Relaxed structures from a DFT study of Mg at the Σ17 (530)[001] symmetric tilt grain boundary in bcc Mo

They can include metastable forms and reference structures, such as a clean host or a free molecule. Learned potentials proposed many of the starting structures, and made any amorphous part.

A periodic cell (MgMo143), relaxed in r2SCAN with the first 24 atoms held:
144
Lattice="9.4523 0 0 4.7262 9.186 0 0 0 26.3686" pbc="T T T"
Mo 3.284 4.9 0.523
Mo 6.435 4.9 0.523
Mo 9.585 4.9 0.523
Mo 4.811 7.105 0.649
Mo 7.962 7.105 0.649
Mo 11.112 7.105 0.649
Mo 2.116 0.154 1.606
Mo 5.267 0.154 1.606
Mo 8.418 0.154 1.606
Mo 3.649 2.293 1.946
Mo 6.8 2.293 1.946
Mo 9.951 2.293 1.946
Mo 6.012 6.886 24.422
Mo 9.163 6.886 24.422
Mo 12.314 6.886 24.422
Mo 4.479 4.747 24.763
Mo 7.63 4.747 24.763
Mo 10.781 4.747 24.763
Mo 2.448 2.512 25.72
Mo 5.598 2.512 25.72
Mo 8.749 2.512 25.72
Mo 0.921 0.307 25.845
Mo 4.072 0.307 25.845
Mo 7.223 0.307 25.845
Mo 5.047 4.452 2.58
Mo 8.197 4.453 2.578
Mo 11.348 4.452 2.579
Mo 3.481 6.647 3.035
Mo 6.631 6.649 3.038
Mo 9.783 6.648 3.039
Mo 5.146 8.768 3.643
Mo 8.297 8.77 3.645
Mo 11.448 8.77 3.644
Mo 1.992 1.786 4.171
Mo 5.143 1.786 4.17
Mo 8.293 1.789 4.17
Mo 3.541 3.935 4.696
Mo 6.691 3.934 4.694
Mo 9.843 3.933 4.695
Mo 5.113 6.098 5.231
Mo 8.264 6.096 5.228
Mo 11.415 6.099 5.231
Mo 6.702 8.253 5.786
Mo 9.85 8.255 5.786
Mo 13.002 8.253 5.777
Mo 3.551 1.238 6.311
Mo 6.701 1.236 6.311
Mo 9.853 1.232 6.307
Mo 1.966 3.398 6.861
Mo 5.117 3.397 6.862
Mo 8.267 3.397 6.863
Mo 3.542 5.559 7.391
Mo 6.694 5.559 7.386
Mo 9.844 5.56 7.381
Mo 5.127 7.718 7.944
Mo 8.279 7.719 7.933
Mo 11.429 7.718 7.94
Mo 1.975 0.706 8.476
Mo 5.125 0.706 8.477
Mo 8.274 0.694 8.47
Mo 3.525 2.849 9.02
Mo 9.827 2.847 8.991
Mo 6.678 2.851 9.01
Mo 5.103 5.037 9.538
Mo 11.408 5.04 9.534
Mo 8.249 5.051 9.534
Mo 6.733 7.178 10.109
Mo 9.924 7.173 10.105
Mo 13.05 7.165 10.12
Mo 0.456 0.193 10.582
Mo 3.619 0.158 10.59
Mo 6.762 0.186 10.588
Mo 1.87 2.341 11.232
Mo 5.016 2.343 11.241
Mo 8.172 2.309 11.211
Mo 9.723 4.418 11.567
Mo 3.415 4.499 11.605
Mo 6.557 4.486 11.607
Mo 5.355 6.736 12.417
Mo 11.613 6.715 12.428
Mg 8.497 6.66 12.584
Mo 13.24 8.874 12.635
Mo 6.903 8.983 12.645
Mo 10.113 8.95 12.656
Mo 7.801 4.155 13.724
Mo 4.657 4.279 13.72
Mo 10.924 4.287 13.705
Mo 9.385 2.049 13.848
Mo 3.081 2.1 13.822
Mo 6.23 2.075 13.819
Mo 5.752 8.974 14.788
Mo 8.884 8.995 14.792
Mo 12.055 9.003 14.786
Mo 4.207 6.848 15.105
Mo 10.534 6.867 15.142
Mo 7.342 6.841 15.214
Mo 2.827 4.698 15.786
Mo 5.981 4.693 15.812
Mo 9.131 4.718 15.784
Mo 4.397 2.516 16.227
Mo 10.698 2.515 16.227
Mo 7.549 2.505 16.251
Mo 2.719 0.406 16.837
Mo 5.871 0.399 16.829
Mo 9.025 0.389 16.829
Mo 5.882 7.382 17.365
Mo 9.027 7.383 17.366
Mo 12.183 7.383 17.353
Mo 4.336 5.237 17.894
Mo 7.493 5.231 17.911
Mo 10.639 5.237 17.892
Mo 2.767 3.076 18.434
Mo 5.918 3.07 18.44
Mo 9.069 3.073 18.428
Mo 1.178 0.922 18.977
Mo 4.33 0.925 18.976
Mo 7.48 0.918 18.979
Mo 4.326 7.947 19.506
Mo 7.481 7.949 19.505
Mo 10.63 7.948 19.5
Mo 5.911 5.791 20.062
Mo 9.064 5.79 20.063
Mo 12.213 5.79 20.06
Mo 4.335 3.624 20.585
Mo 7.486 3.621 20.589
Mo 10.637 3.624 20.587
Mo 2.75 1.473 21.139
Mo 5.901 1.471 21.14
Mo 9.052 1.474 21.138
Mo 5.903 8.499 21.675
Mo 9.055 8.5 21.674
Mo 12.206 8.498 21.672
Mo 4.357 6.355 22.198
Mo 7.508 6.355 22.196
Mo 10.659 6.356 22.195
Mo 2.787 4.156 22.728
Mo 5.938 4.155 22.729
Mo 9.089 4.155 22.73
Mo 1.123 2.037 23.333
Mo 4.273 2.038 23.334
Mo 7.424 2.037 23.333
Mo 7.416 9.029 23.789
Mo 10.567 9.028 23.791
Mo 13.718 9.029 23.789

A periodic cell (MgMo143), relaxed in r2SCAN with the first 24 atoms held:
144
Lattice="9.4523 0 0 4.7262 9.186 0 0 0 26.3686" pbc="T T T"
Mo 3.284 4.9 0.523
Mo 6.435 4.9 0.523
Mo 9.585 4.9 0.523
Mo 4.811 7.105 0.649
Mo 7.962 7.105 0.649
Mo 11.112 7.105 0.649
Mo 2.116 0.154 1.606
Mo 5.267 0.154 1.606
Mo 8.418 0.154 1.606
Mo 3.649 2.293 1.946
Mo 6.8 2.293 1.946
Mo 9.951 2.293 1.946
Mo 6.012 6.886 24.422
Mo 9.163 6.886 24.422
Mo 12.314 6.886 24.422
Mo 4.479 4.747 24.763
Mo 7.63 4.747 24.763
Mo 10.781 4.747 24.763
Mo 2.448 2.512 25.72
Mo 5.598 2.512 25.72
Mo 8.749 2.512 25.72
Mo 0.921 0.307 25.845
Mo 4.072 0.307 25.845
Mo 7.223 0.307 25.845
Mo 5.048 4.441 2.58
Mo 8.199 4.44 2.579
Mo 11.35 4.439 2.581
Mo 3.485 6.637 3.046
Mo 6.636 6.638 3.044
Mo 9.786 6.634 3.038
Mo 5.145 8.751 3.637
Mo 8.298 8.754 3.647
Mo 11.446 8.753 3.646
Mo 1.992 1.76 4.176
Mo 5.142 1.767 4.179
Mo 8.291 1.762 4.175
Mo 3.542 3.909 4.694
Mo 6.692 3.908 4.695
Mo 9.842 3.912 4.704
Mo 5.111 6.072 5.238
Mo 8.263 6.071 5.228
Mo 11.413 6.07 5.228
Mo 6.7 8.22 5.795
Mo 9.85 8.22 5.785
Mo 12.999 8.224 5.796
Mo 3.553 1.208 6.315
Mo 6.704 1.203 6.317
Mo 9.852 1.195 6.313
Mo 1.964 3.356 6.852
Mo 5.116 3.356 6.874
Mo 8.268 3.353 6.854
Mo 3.548 5.52 7.385
Mo 6.692 5.52 7.385
Mo 9.846 5.542 7.41
Mo 5.131 7.677 7.949
Mo 8.268 7.684 7.941
Mo 11.457 7.68 7.932
Mo 5.13 0.623 8.497
Mo 1.972 0.661 8.481
Mo 8.276 0.659 8.488
Mo 3.522 2.808 9.008
Mo 6.669 2.805 9.008
Mo 9.823 2.782 8.997
Mo 11.414 4.945 9.497
Mo 5.093 5.011 9.535
Mo 8.22 4.954 9.502
Mo 6.775 7.118 10.144
Mo 13.046 7.119 10.145
Mg 9.913 7.089 10.283
Mo 0.481 0.116 10.594
Mo 3.614 0.167 10.611
Mo 6.795 0.161 10.621
Mo 5.008 2.303 11.235
Mo 1.848 2.274 11.256
Mo 8.16 2.274 11.258
Mo 9.696 4.416 11.543
Mo 3.391 4.434 11.57
Mo 6.54 4.431 11.575
Mo 5.472 6.675 12.541
Mo 10.098 8.848 12.649
Mo 6.985 8.851 12.647
Mo 11.819 6.651 12.693
Mo 13.288 8.864 12.659
Mo 8.676 6.554 12.892
Mo 4.575 4.288 13.706
Mo 7.716 4.255 13.721
Mo 10.861 4.293 13.696
Mo 9.356 2.091 13.846
Mo 3.046 2.093 13.854
Mo 6.179 2.073 13.862
Mo 5.785 9.053 14.781
Mo 8.936 9.085 14.801
Mo 12.08 9.064 14.793
Mo 4.241 6.914 15.137
Mo 7.384 6.92 15.158
Mo 10.544 6.92 15.166
Mo 2.816 4.766 15.749
Mo 5.966 4.759 15.772
Mo 9.119 4.764 15.761
Mo 4.385 2.575 16.236
Mo 7.537 2.563 16.24
Mo 10.684 2.575 16.226
Mo 2.733 0.444 16.833
Mo 5.885 0.444 16.838
Mo 9.035 0.444 16.828
Mo 5.885 7.43 17.369
Mo 9.038 7.435 17.37
Mo 12.192 7.432 17.366
Mo 4.335 5.284 17.887
Mo 7.488 5.284 17.887
Mo 10.64 5.284 17.886
Mo 2.762 3.123 18.419
Mo 5.914 3.12 18.425
Mo 9.065 3.122 18.423
Mo 1.179 0.968 18.979
Mo 4.33 0.967 18.98
Mo 7.483 0.965 18.98
Mo 4.33 7.985 19.502
Mo 7.479 7.985 19.506
Mo 10.633 7.985 19.507
Mo 5.912 5.822 20.06
Mo 9.064 5.824 20.057
Mo 12.213 5.821 20.057
Mo 4.334 3.657 20.583
Mo 7.486 3.657 20.583
Mo 10.637 3.657 20.582
Mo 2.75 1.502 21.135
Mo 5.902 1.502 21.138
Mo 9.053 1.5 21.134
Mo 5.903 8.525 21.673
Mo 9.054 8.524 21.673
Mo 12.205 8.524 21.673
Mo 4.359 6.377 22.196
Mo 7.51 6.377 22.198
Mo 10.661 6.376 22.197
Mo 2.788 4.174 22.724
Mo 5.938 4.175 22.725
Mo 9.089 4.174 22.723
Mo 1.123 2.052 23.331
Mo 4.274 2.052 23.331
Mo 7.424 2.053 23.332
Mo 7.415 9.042 23.788
Mo 10.565 9.042 23.789
Mo 13.716 9.043 23.787

A periodic cell (MgMo143), relaxed in r2SCAN with the first 24 atoms held:
144
Lattice="9.4523 0 0 4.7262 9.186 0 0 0 26.3686" pbc="T T T"
Mo 3.284 4.9 0.523
Mo 6.435 4.9 0.523
Mo 9.585 4.9 0.523
Mo 4.811 7.105 0.649
Mo 7.962 7.105 0.649
Mo 11.112 7.105 0.649
Mo 2.116 0.154 1.606
Mo 5.267 0.154 1.606
Mo 8.418 0.154 1.606
Mo 3.649 2.293 1.946
Mo 6.8 2.293 1.946
Mo 9.951 2.293 1.946
Mo 6.012 6.886 24.422
Mo 9.163 6.886 24.422
Mo 12.314 6.886 24.422
Mo 4.479 4.747 24.763
Mo 7.63 4.747 24.763
Mo 10.781 4.747 24.763
Mo 2.448 2.512 25.72
Mo 5.598 2.512 25.72
Mo 8.749 2.512 25.72
Mo 0.921 0.307 25.845
Mo 4.072 0.307 25.845
Mo 7.223 0.307 25.845
Mo 5.048 4.442 2.578
Mo 8.198 4.441 2.58
Mo 11.35 4.443 2.581
Mo 3.482 6.638 3.039
Mo 6.634 6.64 3.035
Mo 9.785 6.636 3.038
Mo 5.144 8.756 3.642
Mo 8.296 8.754 3.641
Mo 11.446 8.755 3.643
Mo 1.99 1.77 4.173
Mo 5.142 1.773 4.176
Mo 8.293 1.772 4.18
Mo 3.539 3.916 4.7
Mo 6.692 3.917 4.692
Mo 9.843 3.916 4.701
Mo 5.112 6.07 5.226
Mo 8.263 6.072 5.232
Mo 11.414 6.077 5.234
Mo 6.698 8.231 5.787
Mo 9.849 8.228 5.782
Mo 13 8.228 5.783
Mo 3.547 1.208 6.308
Mo 6.698 1.21 6.316
Mo 9.85 1.209 6.309
Mo 1.963 3.37 6.865
Mo 5.114 3.369 6.873
Mo 8.265 3.369 6.873
Mo 3.537 5.536 7.396
Mo 6.691 5.527 7.387
Mo 9.842 5.534 7.394
Mo 5.127 7.677 7.918
Mo 8.276 7.679 7.931
Mo 11.428 7.682 7.95
Mo 1.975 0.682 8.483
Mo 5.125 0.662 8.472
Mo 8.27 0.663 8.473
Mo 3.535 2.817 9.012
Mo 6.672 2.807 9.015
Mo 9.803 2.81 9.01
Mo 5.09 5.016 9.536
Mo 8.241 5.011 9.545
Mo 11.383 4.978 9.549
Mo 6.756 7.111 10.112
Mo 9.912 7.147 10.126
Mo 13.062 7.146 10.13
Mo 0.451 0.058 10.545
Mo 3.631 0.106 10.566
Mo 6.769 0.151 10.591
Mo 4.981 2.299 11.242
Mo 8.18 2.291 11.249
Mg 1.841 2.237 11.416
Mo 6.541 4.424 11.572
Mo 3.413 4.506 11.588
Mo 9.672 4.492 11.605
Mo 8.55 6.676 12.501
Mo 11.701 6.725 12.484
Mo 5.433 6.659 12.573
Mo 6.984 8.811 12.646
Mo 10.122 8.884 12.655
Mo 13.301 8.897 12.651
Mo 4.579 4.24 13.703
Mo 7.732 4.287 13.71
Mo 10.931 4.278 13.711
Mo 6.18 2.087 13.863
Mo 9.286 2.117 13.937
Mo 3.024 2.05 14.057
Mo 8.919 9.023 14.8
Mo 12.072 9.031 14.775
Mo 5.771 9.07 14.766
Mo 4.235 6.894 15.115
Mo 7.381 6.89 15.133
Mo 10.538 6.884 15.118
Mo 5.968 4.747 15.763
Mo 2.825 4.758 15.791
Mo 9.126 4.753 15.776
Mo 4.391 2.553 16.25
Mo 7.537 2.554 16.236
Mo 10.694 2.561 16.259
Mo 2.728 0.419 16.846
Mo 5.886 0.423 16.833
Mo 9.037 0.425 16.823
Mo 5.885 7.422 17.352
Mo 9.035 7.415 17.366
Mo 12.186 7.421 17.36
Mo 4.341 5.272 17.889
Mo 7.49 5.271 17.885
Mo 10.639 5.274 17.89
Mo 2.766 3.106 18.434
Mo 5.921 3.107 18.431
Mo 9.068 3.106 18.428
Mo 1.179 0.951 18.983
Mo 4.332 0.951 18.98
Mo 7.484 0.951 18.979
Mo 4.33 7.974 19.501
Mo 7.481 7.972 19.506
Mo 10.632 7.973 19.501
Mo 5.914 5.817 20.056
Mo 9.063 5.814 20.058
Mo 12.216 5.816 20.058
Mo 4.338 3.647 20.586
Mo 7.486 3.648 20.582
Mo 10.637 3.648 20.586
Mo 2.752 1.492 21.138
Mo 5.903 1.491 21.14
Mo 9.053 1.492 21.138
Mo 5.903 8.516 21.675
Mo 9.054 8.516 21.674
Mo 12.205 8.517 21.673
Mo 4.359 6.37 22.195
Mo 7.508 6.369 22.195
Mo 10.66 6.371 22.196
Mo 2.788 4.17 22.725
Mo 5.938 4.17 22.725
Mo 9.089 4.169 22.726
Mo 1.121 2.048 23.333
Mo 4.271 2.048 23.333
Mo 7.422 2.048 23.331
Mo 7.415 9.037 23.789
Mo 10.566 9.038 23.79
Mo 13.717 9.037 23.789

A periodic cell (MgMo143), relaxed in r2SCAN with the first 24 atoms held:
144
Lattice="9.4523 0 0 4.7262 9.186 0 0 0 26.3686" pbc="T T T"
Mo 3.284 4.9 0.523
Mo 6.435 4.9 0.523
Mo 9.585 4.9 0.523
Mo 4.811 7.105 0.649
Mo 7.962 7.105 0.649
Mo 11.112 7.105 0.649
Mo 2.116 0.154 1.606
Mo 5.267 0.154 1.606
Mo 8.418 0.154 1.606
Mo 3.649 2.293 1.946
Mo 6.8 2.293 1.946
Mo 9.951 2.293 1.946
Mo 6.012 6.886 24.422
Mo 9.163 6.886 24.422
Mo 12.314 6.886 24.422
Mo 4.479 4.747 24.763
Mo 7.63 4.747 24.763
Mo 10.781 4.747 24.763
Mo 2.448 2.512 25.72
Mo 5.598 2.512 25.72
Mo 8.749 2.512 25.72
Mo 0.921 0.307 25.845
Mo 4.072 0.307 25.845
Mo 7.223 0.307 25.845
Mo 5.05 4.438 2.582
Mo 8.201 4.436 2.58
Mo 11.351 4.437 2.581
Mo 3.484 6.631 3.041
Mo 6.636 6.632 3.043
Mo 9.786 6.632 3.038
Mo 5.147 8.745 3.637
Mo 8.298 8.749 3.643
Mo 11.448 8.748 3.643
Mo 1.992 1.762 4.179
Mo 5.143 1.762 4.178
Mo 8.295 1.762 4.177
Mo 3.543 3.903 4.7
Mo 6.693 3.904 4.7
Mo 9.844 3.908 4.698
Mo 5.115 6.065 5.236
Mo 8.266 6.064 5.233
Mo 11.416 6.063 5.234
Mo 6.702 8.218 5.792
Mo 9.852 8.214 5.788
Mo 13.002 8.216 5.792
Mo 3.553 1.193 6.319
Mo 6.702 1.194 6.316
Mo 9.854 1.194 6.305
Mo 1.967 3.351 6.874
Mo 5.117 3.352 6.872
Mo 8.269 3.352 6.872
Mo 3.544 5.514 7.395
Mo 6.697 5.513 7.393
Mo 9.847 5.517 7.402
Mo 5.13 7.663 7.947
Mo 8.283 7.656 7.938
Mo 11.432 7.657 7.938
Mo 1.979 0.641 8.489
Mo 5.133 0.637 8.484
Mo 8.282 0.643 8.481
Mo 3.525 2.786 9.015
Mo 6.669 2.792 9.016
Mo 9.826 2.779 9.015
Mo 5.092 4.986 9.539
Mo 8.246 4.982 9.539
Mo 11.395 4.984 9.54
Mo 6.762 7.096 10.145
Mo 13.07 7.107 10.139
Mo 9.924 7.112 10.177
Mo 6.812 0.104 10.541
Mo 0.483 0.095 10.595
Mo 3.624 0.096 10.557
Mo 4.987 2.249 11.272
Mo 8.145 2.245 11.262
Mo 1.839 2.253 11.268
Mo 3.393 4.4 11.573
Mo 6.527 4.402 11.572
Mo 9.682 4.381 11.578
Mo 8.569 6.573 12.573
Mo 11.808 6.577 12.612
Mo 5.461 6.654 12.576
Mg 10.188 8.818 12.653
Mo 7.009 8.867 12.653
Mo 13.31 8.859 12.66
Mo 4.56 4.298 13.722
Mo 7.708 4.283 13.71
Mo 10.866 4.274 13.711
Mo 2.992 2.106 13.916
Mo 6.16 2.13 13.926
Mo 9.312 2.113 13.895
Mo 5.766 9.071 14.763
Mo 8.891 9.079 14.809
Mo 12.085 9.078 14.796
Mo 4.242 6.921 15.14
Mo 7.387 6.936 15.134
Mo 10.532 6.934 15.116
Mo 2.806 4.786 15.766
Mo 5.96 4.786 15.769
Mo 9.11 4.782 15.764
Mo 4.382 2.593 16.244
Mo 7.527 2.587 16.242
Mo 10.679 2.576 16.241
Mo 2.734 0.449 16.821
Mo 5.876 0.447 16.82
Mo 9.036 0.451 16.825
Mo 5.886 7.446 17.357
Mo 9.035 7.44 17.363
Mo 12.186 7.443 17.366
Mo 4.331 5.296 17.889
Mo 7.485 5.297 17.885
Mo 10.634 5.299 17.882
Mo 2.759 3.129 18.422
Mo 5.911 3.13 18.423
Mo 9.061 3.13 18.422
Mo 1.174 0.975 18.984
Mo 4.327 0.974 18.974
Mo 7.475 0.974 18.972
Mo 4.325 7.995 19.501
Mo 7.478 7.995 19.498
Mo 10.627 7.994 19.501
Mo 5.91 5.831 20.055
Mo 9.061 5.831 20.056
Mo 12.21 5.832 20.057
Mo 4.333 3.663 20.582
Mo 7.484 3.663 20.582
Mo 10.635 3.667 20.582
Mo 2.749 1.507 21.136
Mo 5.901 1.507 21.136
Mo 9.051 1.506 21.134
Mo 5.901 8.528 21.675
Mo 9.052 8.529 21.67
Mo 12.203 8.531 21.671
Mo 4.356 6.381 22.194
Mo 7.508 6.381 22.195
Mo 10.659 6.381 22.196
Mo 2.786 4.178 22.722
Mo 5.937 4.178 22.723
Mo 9.087 4.177 22.722
Mo 1.119 2.054 23.33
Mo 4.269 2.054 23.33
Mo 7.421 2.055 23.332
Mo 7.413 9.045 23.787
Mo 10.563 9.045 23.789
Mo 13.715 9.045 23.786

A periodic cell (MgMo143), relaxed in r2SCAN with the first 24 atoms held:
144
Lattice="9.4523 0 0 4.7262 9.186 0 0 0 26.3686" pbc="T T T"
Mo 3.284 4.9 0.523
Mo 6.435 4.9 0.523
Mo 9.585 4.9 0.523
Mo 4.811 7.105 0.649
Mo 7.962 7.105 0.649
Mo 11.112 7.105 0.649
Mo 2.116 0.154 1.606
Mo 5.267 0.154 1.606
Mo 8.418 0.154 1.606
Mo 3.649 2.293 1.946
Mo 6.8 2.293 1.946
Mo 9.951 2.293 1.946
Mo 6.012 6.886 24.422
Mo 9.163 6.886 24.422
Mo 12.314 6.886 24.422
Mo 4.479 4.747 24.763
Mo 7.63 4.747 24.763
Mo 10.781 4.747 24.763
Mo 2.448 2.512 25.72
Mo 5.598 2.512 25.72
Mo 8.749 2.512 25.72
Mo 0.921 0.307 25.845
Mo 4.072 0.307 25.845
Mo 7.223 0.307 25.845
Mo 5.047 4.439 2.575
Mo 8.199 4.443 2.582
Mo 11.349 4.444 2.583
Mo 3.483 6.637 3.042
Mo 6.63 6.636 3.04
Mo 9.783 6.637 3.044
Mo 5.144 8.76 3.644
Mo 8.295 8.755 3.644
Mo 11.447 8.754 3.644
Mo 1.989 1.769 4.177
Mo 5.14 1.77 4.178
Mo 8.292 1.768 4.176
Mo 3.539 3.916 4.703
Mo 6.692 3.916 4.704
Mo 9.842 3.91 4.698
Mo 5.111 6.077 5.226
Mo 8.262 6.076 5.237
Mo 11.413 6.075 5.24
Mo 6.698 8.224 5.791
Mo 9.847 8.228 5.793
Mo 12.998 8.226 5.792
Mo 3.549 1.207 6.313
Mo 6.7 1.207 6.314
Mo 9.85 1.212 6.328
Mo 1.96 3.361 6.867
Mo 5.112 3.366 6.872
Mo 8.265 3.359 6.863
Mo 3.54 5.529 7.4
Mo 6.69 5.532 7.397
Mo 9.842 5.524 7.387
Mo 8.28 7.693 7.948
Mo 11.428 7.691 7.949
Mo 5.127 7.682 7.951
Mo 1.975 0.654 8.483
Mo 5.126 0.66 8.49
Mo 8.275 0.658 8.483
Mo 3.526 2.8 9.012
Mo 6.668 2.802 9.007
Mo 9.818 2.829 9.057
Mo 5.091 5.001 9.542
Mo 8.219 5.008 9.489
Mo 11.411 5.006 9.507
Mo 9.912 7.102 10.148
Mo 13.063 7.125 10.146
Mo 6.758 7.121 10.152
Mo 0.474 0.123 10.607
Mo 3.628 0.119 10.6
Mo 6.773 0.136 10.598
Mo 1.888 2.243 11.24
Mo 8.141 2.245 11.25
Mo 5.003 2.286 11.252
Mo 3.38 4.429 11.586
Mo 6.549 4.423 11.571
Mg 9.694 4.46 11.562
Mo 5.441 6.679 12.536
Mo 11.751 6.687 12.54
Mo 8.584 6.705 12.67
Mo 6.969 8.867 12.671
Mo 10.115 8.857 12.666
Mo 13.282 8.854 12.674
Mo 4.603 4.289 13.701
Mo 7.715 4.292 13.712
Mo 6.204 2.094 13.843
Mo 9.366 2.093 13.779
Mo 10.93 4.273 13.755
Mo 3.04 2.107 13.858
Mo 12.062 9.044 14.793
Mo 5.768 9.05 14.796
Mo 8.917 9.067 14.796
Mo 4.234 6.892 15.137
Mo 7.385 6.917 15.133
Mo 10.53 6.906 15.126
Mo 9.13 4.744 15.743
Mo 2.826 4.739 15.763
Mo 5.97 4.751 15.77
Mo 4.394 2.558 16.231
Mo 7.543 2.551 16.228
Mo 10.688 2.555 16.234
Mo 2.729 0.435 16.836
Mo 5.879 0.43 16.835
Mo 9.027 0.434 16.832
Mo 5.884 7.42 17.362
Mo 9.035 7.419 17.357
Mo 12.187 7.413 17.359
Mo 4.342 5.277 17.895
Mo 7.494 5.273 17.877
Mo 10.638 5.274 17.878
Mo 2.764 3.114 18.422
Mo 5.917 3.11 18.423
Mo 9.066 3.111 18.417
Mo 1.178 0.954 18.977
Mo 4.331 0.954 18.977
Mo 7.481 0.955 18.975
Mo 4.329 7.978 19.501
Mo 7.48 7.974 19.501
Mo 10.631 7.974 19.501
Mo 5.91 5.814 20.052
Mo 9.062 5.815 20.054
Mo 12.213 5.815 20.055
Mo 4.336 3.647 20.584
Mo 10.637 3.65 20.578
Mo 7.486 3.65 20.578
Mo 2.751 1.495 21.134
Mo 5.902 1.495 21.134
Mo 9.054 1.495 21.133
Mo 5.904 8.516 21.67
Mo 9.055 8.518 21.67
Mo 12.205 8.518 21.671
Mo 4.36 6.372 22.193
Mo 7.511 6.371 22.196
Mo 10.661 6.37 22.195
Mo 2.788 4.17 22.723
Mo 5.938 4.171 22.721
Mo 9.089 4.171 22.723
Mo 1.121 2.049 23.329
Mo 4.273 2.049 23.332
Mo 7.424 2.049 23.331
Mo 7.415 9.04 23.787
Mo 10.566 9.04 23.786
Mo 13.717 9.04 23.787

A periodic cell (MgMo143), relaxed in r2SCAN with the first 24 atoms held:
144
Lattice="9.4523 0 0 4.7262 9.186 0 0 0 26.3686" pbc="T T T"
Mo 3.284 4.9 0.523
Mo 6.435 4.9 0.523
Mo 9.585 4.9 0.523
Mo 4.811 7.105 0.649
Mo 7.962 7.105 0.649
Mo 11.112 7.105 0.649
Mo 2.116 0.154 1.606
Mo 5.267 0.154 1.606
Mo 8.418 0.154 1.606
Mo 3.649 2.293 1.946
Mo 6.8 2.293 1.946
Mo 9.951 2.293 1.946
Mo 6.012 6.886 24.422
Mo 9.163 6.886 24.422
Mo 12.314 6.886 24.422
Mo 4.479 4.747 24.763
Mo 7.63 4.747 24.763
Mo 10.781 4.747 24.763
Mo 2.448 2.512 25.72
Mo 5.598 2.512 25.72
Mo 8.749 2.512 25.72
Mo 0.921 0.307 25.845
Mo 4.072 0.307 25.845
Mo 7.223 0.307 25.845
Mo 5.048 4.447 2.584
Mo 8.2 4.446 2.584
Mo 11.35 4.44 2.58
Mo 3.482 6.637 3.042
Mo 6.635 6.639 3.034
Mo 9.786 6.639 3.042
Mo 5.145 8.754 3.646
Mo 8.297 8.752 3.646
Mo 11.447 8.757 3.646
Mo 1.99 1.771 4.183
Mo 5.141 1.771 4.175
Mo 8.293 1.772 4.175
Mo 3.539 3.908 4.692
Mo 6.69 3.915 4.705
Mo 9.843 3.909 4.692
Mo 5.113 6.077 5.24
Mo 8.261 6.076 5.238
Mo 11.414 6.075 5.228
Mo 6.699 8.226 5.793
Mo 9.85 8.24 5.79
Mo 13 8.239 5.79
Mo 3.551 1.204 6.309
Mo 6.701 1.202 6.326
Mo 9.85 1.204 6.311
Mo 1.965 3.378 6.893
Mo 5.119 3.369 6.867
Mo 8.262 3.367 6.867
Mo 3.571 5.54 7.349
Mo 9.814 5.546 7.341
Mo 6.696 5.534 7.402
Mo 8.273 7.69 7.946
Mo 11.428 7.646 7.979
Mo 5.128 7.69 7.953
Mo 1.975 0.651 8.487
Mo 5.128 0.67 8.485
Mo 8.275 0.67 8.484
Mo 3.55 2.768 9.01
Mo 6.673 2.81 9.016
Mo 9.797 2.77 9.007
Mo 5.07 5.007 9.538
Mo 8.274 5.011 9.543
Mg 11.388 4.998 9.488
Mo 6.761 7.122 10.151
Mo 9.885 7.181 10.167
Mo 13.094 7.165 10.164
Mo 0.479 0.123 10.609
Mo 3.624 0.122 10.602
Mo 6.776 0.138 10.61
Mo 1.851 2.317 11.224
Mo 5.007 2.289 11.269
Mo 8.153 2.287 11.255
Mo 3.422 4.409 11.597
Mo 6.54 4.429 11.568
Mo 9.661 4.42 11.614
Mo 8.6 6.676 12.539
Mo 5.47 6.669 12.578
Mo 11.77 6.67 12.57
Mo 6.966 8.88 12.662
Mo 10.123 8.867 12.67
Mo 13.271 8.889 12.675
Mo 4.583 4.292 13.704
Mo 7.718 4.294 13.711
Mo 10.889 4.285 13.707
Mo 6.209 2.093 13.835
Mo 3.05 2.089 13.854
Mo 9.352 2.096 13.857
Mo 5.759 9.048 14.792
Mo 8.91 9.04 14.793
Mo 12.062 9.039 14.796
Mo 4.23 6.902 15.137
Mo 7.382 6.901 15.136
Mo 10.53 6.898 15.138
Mo 2.818 4.751 15.767
Mo 5.97 4.755 15.772
Mo 9.122 4.751 15.768
Mo 4.387 2.558 16.225
Mo 7.538 2.556 16.229
Mo 10.69 2.557 16.231
Mo 2.724 0.433 16.832
Mo 5.874 0.434 16.832
Mo 9.025 0.435 16.833
Mo 5.88 7.423 17.362
Mo 9.031 7.418 17.361
Mo 12.181 7.419 17.362
Mo 4.334 5.272 17.885
Mo 7.482 5.271 17.881
Mo 10.634 5.271 17.887
Mo 2.761 3.111 18.422
Mo 5.912 3.108 18.425
Mo 9.062 3.111 18.423
Mo 1.177 0.956 18.977
Mo 4.327 0.956 18.975
Mo 7.478 0.955 18.977
Mo 4.325 7.975 19.501
Mo 7.476 7.974 19.501
Mo 10.627 7.975 19.501
Mo 5.91 5.816 20.055
Mo 9.061 5.816 20.056
Mo 12.212 5.815 20.056
Mo 4.333 3.649 20.58
Mo 10.634 3.649 20.581
Mo 7.483 3.65 20.579
Mo 2.748 1.494 21.134
Mo 5.899 1.494 21.136
Mo 9.05 1.494 21.134
Mo 5.902 8.518 21.672
Mo 9.053 8.519 21.671
Mo 12.203 8.518 21.672
Mo 4.356 6.371 22.194
Mo 7.508 6.371 22.195
Mo 10.658 6.371 22.195
Mo 2.786 4.17 22.723
Mo 5.936 4.171 22.723
Mo 9.088 4.169 22.723
Mo 1.121 2.049 23.331
Mo 4.271 2.049 23.331
Mo 7.422 2.05 23.33
Mo 7.415 9.038 23.787
Mo 10.565 9.039 23.788
Mo 13.716 9.039 23.786
